Relaxed surfaces of GaS (R-3m)

Miller indices refer to the conventional cell with roughly a = 3.6 Å, c = 24.2 Å. A slab's termination, or an adsorbate's site, needn't be the most stable one. Unless it was free, the lattice is the bulk crystal's, which may come from another functional.

A (0001) slab (4 Ga and 4 S atoms), relaxed in r2SCAN:
8
Lattice="3.6034 0 0 -1.8017 3.1207 0 0 0 26.5307" pbc="T T F"
S 0 0 6.97
Ga 0 2.08 8.033
Ga 0 2.08 10.472
S 1.802 1.04 11.534
S 0 2.08 14.996
Ga 1.802 1.04 16.059
Ga 1.802 1.04 18.498
S 0 0 19.561
